Relaxed structures from a DFT study of Mg substituting for Al at the Σ5 (310)[001] symmetric tilt grain boundary in CsCl-type RuAl

They can include metastable forms and reference structures, such as a clean host or a free molecule. Learned potentials proposed many of the starting structures, and made any amorphous part.

A slab (Al77MgRu78, net moment 1.6 μB), relaxed in r2SCAN with the first 24 atoms held:
156
Lattice="8.9491 0 0 0 9.4332 0 0 0 37.64" pbc="T T F"
Al 0.002 8.624 17.707
Al 2.985 8.624 17.707
Al 5.968 8.624 17.707
Ru 1.493 3.805 18.046
Ru 4.476 3.805 18.046
Ru 7.459 3.805 18.046
Al 0.002 1.776 18.647
Al 2.985 1.776 18.647
Al 5.968 1.776 18.647
Ru 0.002 6.536 18.913
Ru 2.985 6.536 18.913
Ru 5.968 6.536 18.913
Ru 1.493 8.679 19.827
Ru 4.476 8.679 19.827
Ru 7.459 8.679 19.827
Al 0.002 4.094 20.071
Al 2.985 4.094 20.071
Al 5.968 4.094 20.071
Ru 1.493 5.921 20.908
Ru 4.476 5.921 20.908
Ru 7.459 5.921 20.908
Al 0.002 0.979 21.171
Al 2.985 0.979 21.171
Al 5.968 0.979 21.171
Ru 0.004 2.745 6.478
Ru 3.014 2.725 6.491
Ru 5.941 2.725 6.492
Ru 4.478 0.94 7.481
Ru 1.49 0.95 7.491
Ru 7.467 0.95 7.491
Al 0.002 5.388 7.608
Al 2.978 5.395 7.607
Al 5.976 5.395 7.608
Ru 1.494 3.553 8.384
Ru 4.477 3.56 8.378
Ru 7.46 3.553 8.384
Al 0.003 8.407 8.428
Al 2.979 8.403 8.437
Al 5.975 8.403 8.437
Ru 1.492 6.488 9.236
Ru 4.477 6.486 9.233
Ru 7.463 6.488 9.236
Al 0.003 1.703 9.437
Al 2.983 1.7 9.435
Al 5.971 1.701 9.435
Al 0.002 4.638 10.334
Al 2.983 4.641 10.336
Al 5.971 4.641 10.335
Ru 1.493 9.276 10.321
Ru 4.477 9.276 10.316
Ru 7.462 9.277 10.321
Ru 1.494 2.732 11.219
Ru 4.477 2.733 11.215
Ru 7.459 2.732 11.219
Al 0.002 7.401 11.218
Al 2.985 7.401 11.216
Al 5.969 7.401 11.216
Al 0.002 0.844 12.197
Al 2.986 0.844 12.195
Al 5.967 0.844 12.194
Ru 1.493 5.554 12.2
Ru 4.476 5.555 12.198
Ru 7.46 5.554 12.2
Al 0.002 3.636 13.098
Al 2.986 3.637 13.097
Al 5.967 3.637 13.097
Ru 1.494 8.38 13.118
Ru 4.476 8.38 13.117
Ru 7.459 8.38 13.118
Ru 1.494 1.783 14.085
Ru 4.476 1.784 14.085
Ru 7.458 1.783 14.085
Al 0.002 6.535 14.092
Al 2.985 6.535 14.092
Al 5.967 6.535 14.092
Ru 1.493 4.601 14.954
Ru 4.476 4.601 14.954
Ru 7.459 4.601 14.954
Al 0.002 9.307 14.994
Al 2.985 9.306 14.994
Al 5.967 9.306 14.994
Al 0.002 2.809 15.983
Al 2.985 2.809 15.983
Al 5.968 2.809 15.983
Ru 1.493 7.439 16.048
Ru 4.476 7.439 16.048
Ru 7.459 7.439 16.048
Al 0.001 5.479 16.72
Al 2.984 5.479 16.72
Al 5.968 5.479 16.72
Ru 1.494 0.942 16.872
Ru 4.476 0.942 16.872
Ru 7.46 0.942 16.872
Ru 1.493 2.96 21.759
Ru 4.476 2.959 21.759
Ru 7.459 2.96 21.759
Al 0.002 7.744 21.858
Al 2.984 7.745 21.858
Al 5.967 7.745 21.858
Al 0.002 4.819 22.831
Al 2.986 4.818 22.832
Al 5.966 4.818 22.832
Ru 1.493 0.105 22.897
Ru 4.476 0.104 22.897
Ru 7.459 0.104 22.897
Ru 1.493 6.717 23.72
Ru 4.476 6.718 23.719
Ru 7.458 6.717 23.72
Al 0.002 2.025 23.754
Al 2.983 2.024 23.756
Al 5.97 2.023 23.756
Ru 1.494 3.872 24.692
Ru 4.476 3.869 24.695
Ru 7.459 3.872 24.691
Al 0.002 8.562 24.753
Al 2.984 8.562 24.754
Al 5.969 8.563 24.754
Al 0.003 5.784 25.6
Al 2.986 5.785 25.602
Al 5.968 5.785 25.602
Ru 1.489 1.039 25.657
Ru 4.477 1.042 25.653
Ru 7.465 1.039 25.657
Al 0.003 2.917 26.587
Al 2.977 2.912 26.591
Al 5.977 2.912 26.591
Ru 1.489 7.642 26.611
Ru 4.477 7.638 26.611
Ru 7.465 7.642 26.611
Al 2.981 0.087 27.54
Al 5.975 0.087 27.54
Ru 1.497 4.817 27.456
Ru 4.478 4.811 27.46
Ru 7.458 4.817 27.455
Al 0.004 0.104 27.595
Ru 1.497 2.012 28.537
Ru 4.478 2.006 28.527
Ru 7.46 2.012 28.535
Al 0.003 6.652 28.466
Al 2.979 6.656 28.465
Al 5.977 6.656 28.465
Al 0.003 3.89 29.304
Al 2.991 3.883 29.322
Al 5.966 3.882 29.322
Ru 1.496 8.546 29.491
Ru 4.479 8.541 29.479
Ru 7.461 8.547 29.492
Al 2.994 0.936 30.158
Al 5.962 0.937 30.157
Ru 1.496 5.644 30.333
Ru 7.461 5.644 30.334
Ru 4.479 5.665 30.339
Mg 0.004 1.054 30.513
Al 0.004 7.425 31.128
Al 2.977 7.438 31.128
Al 5.979 7.438 31.128

A slab (Al77MgRu78, net moment 1.7 μB), relaxed in r2SCAN with the first 24 atoms held:
156
Lattice="8.9491 0 0 0 9.4332 0 0 0 37.64" pbc="T T F"
Al 0.002 8.624 17.707
Al 2.985 8.624 17.707
Al 5.968 8.624 17.707
Ru 1.493 3.805 18.046
Ru 4.476 3.805 18.046
Ru 7.459 3.805 18.046
Al 0.002 1.776 18.647
Al 2.985 1.776 18.647
Al 5.968 1.776 18.647
Ru 0.002 6.536 18.913
Ru 2.985 6.536 18.913
Ru 5.968 6.536 18.913
Ru 1.493 8.679 19.827
Ru 4.476 8.679 19.827
Ru 7.459 8.679 19.827
Al 0.002 4.094 20.071
Al 2.985 4.094 20.071
Al 5.968 4.094 20.071
Ru 1.493 5.921 20.908
Ru 4.476 5.921 20.908
Ru 7.459 5.921 20.908
Al 0.002 0.979 21.171
Al 2.985 0.979 21.171
Al 5.968 0.979 21.171
Ru 0.004 2.744 6.477
Ru 3.014 2.725 6.491
Ru 5.941 2.725 6.491
Ru 4.478 0.94 7.481
Ru 7.467 0.95 7.491
Ru 1.49 0.95 7.491
Al 0.002 5.388 7.608
Al 2.978 5.395 7.607
Al 5.976 5.395 7.608
Ru 1.494 3.553 8.384
Ru 4.477 3.56 8.378
Ru 7.46 3.553 8.384
Al 0.003 8.407 8.428
Al 2.979 8.403 8.437
Al 5.975 8.403 8.437
Ru 1.492 6.487 9.236
Ru 4.477 6.486 9.233
Ru 7.463 6.487 9.236
Al 0.003 1.702 9.437
Al 2.983 1.7 9.434
Al 5.971 1.7 9.434
Al 0.002 4.638 10.334
Al 2.983 4.64 10.335
Al 5.971 4.64 10.335
Ru 1.493 9.276 10.32
Ru 4.477 9.276 10.316
Ru 7.462 9.276 10.321
Ru 1.494 2.732 11.219
Ru 4.477 2.733 11.215
Ru 7.459 2.732 11.219
Al 0.002 7.401 11.218
Al 2.985 7.401 11.216
Al 5.969 7.401 11.216
Al 0.002 0.844 12.197
Al 2.986 0.844 12.194
Al 5.967 0.844 12.194
Ru 1.493 5.554 12.2
Ru 4.476 5.555 12.198
Ru 7.46 5.554 12.2
Al 0.002 3.636 13.098
Al 2.986 3.637 13.097
Al 5.967 3.637 13.097
Ru 1.494 8.38 13.118
Ru 4.476 8.38 13.117
Ru 7.459 8.38 13.118
Ru 1.494 1.783 14.085
Ru 4.476 1.783 14.084
Ru 7.458 1.783 14.085
Al 0.002 6.535 14.092
Al 2.985 6.535 14.092
Al 5.967 6.535 14.092
Ru 1.493 4.601 14.954
Ru 4.476 4.601 14.954
Ru 7.459 4.601 14.954
Al 0.002 9.306 14.993
Al 2.985 9.306 14.993
Al 5.967 9.306 14.994
Al 0.002 2.809 15.983
Al 2.985 2.809 15.983
Al 5.968 2.809 15.983
Ru 1.493 7.439 16.048
Ru 4.476 7.439 16.048
Ru 7.459 7.439 16.048
Al 0.001 5.479 16.72
Al 2.985 5.479 16.72
Al 5.968 5.479 16.72
Ru 1.494 0.942 16.872
Ru 4.476 0.942 16.872
Ru 7.46 0.942 16.872
Ru 1.494 2.96 21.758
Ru 4.476 2.96 21.759
Ru 7.459 2.96 21.758
Al 0.001 7.744 21.86
Al 2.984 7.744 21.859
Al 5.968 7.744 21.859
Al 0.002 4.818 22.832
Al 2.985 4.818 22.832
Al 5.967 4.818 22.832
Ru 1.493 0.105 22.895
Ru 4.476 0.104 22.895
Ru 7.459 0.104 22.895
Ru 1.494 6.716 23.721
Ru 4.476 6.716 23.72
Ru 7.458 6.715 23.721
Al 0.002 2.025 23.754
Al 2.987 2.023 23.757
Al 5.966 2.023 23.757
Ru 1.495 3.871 24.694
Ru 4.476 3.871 24.693
Ru 7.458 3.871 24.694
Al 0.002 8.562 24.75
Al 2.985 8.562 24.751
Al 5.968 8.563 24.751
Al 0.003 5.782 25.603
Al 2.988 5.781 25.608
Al 5.966 5.78 25.608
Ru 1.494 1.04 25.654
Ru 4.477 1.038 25.66
Ru 7.46 1.04 25.654
Al 0.003 2.913 26.583
Al 2.989 2.914 26.59
Al 5.965 2.914 26.59
Ru 1.493 7.638 26.606
Ru 4.477 7.641 26.607
Ru 7.461 7.638 26.606
Al 0.004 0.084 27.543
Al 2.979 0.086 27.548
Al 5.976 0.086 27.548
Ru 1.491 4.811 27.462
Ru 4.478 4.806 27.473
Ru 7.464 4.812 27.461
Ru 1.496 2.01 28.537
Ru 7.46 2.01 28.537
Al 0.003 6.673 28.482
Al 2.985 6.653 28.455
Al 5.97 6.653 28.455
Ru 4.479 2.016 28.561
Al 0.003 3.883 29.32
Al 2.969 3.895 29.341
Al 5.988 3.895 29.34
Ru 1.498 8.544 29.497
Ru 4.479 8.545 29.479
Ru 7.459 8.543 29.495
Al 0.003 0.94 30.159
Al 2.981 0.93 30.166
Al 5.976 0.929 30.166
Ru 1.479 5.669 30.319
Ru 4.479 5.658 30.331
Ru 7.477 5.67 30.32
Al 2.995 7.432 31.137
Al 5.961 7.433 31.137
Mg 0.003 7.558 31.478
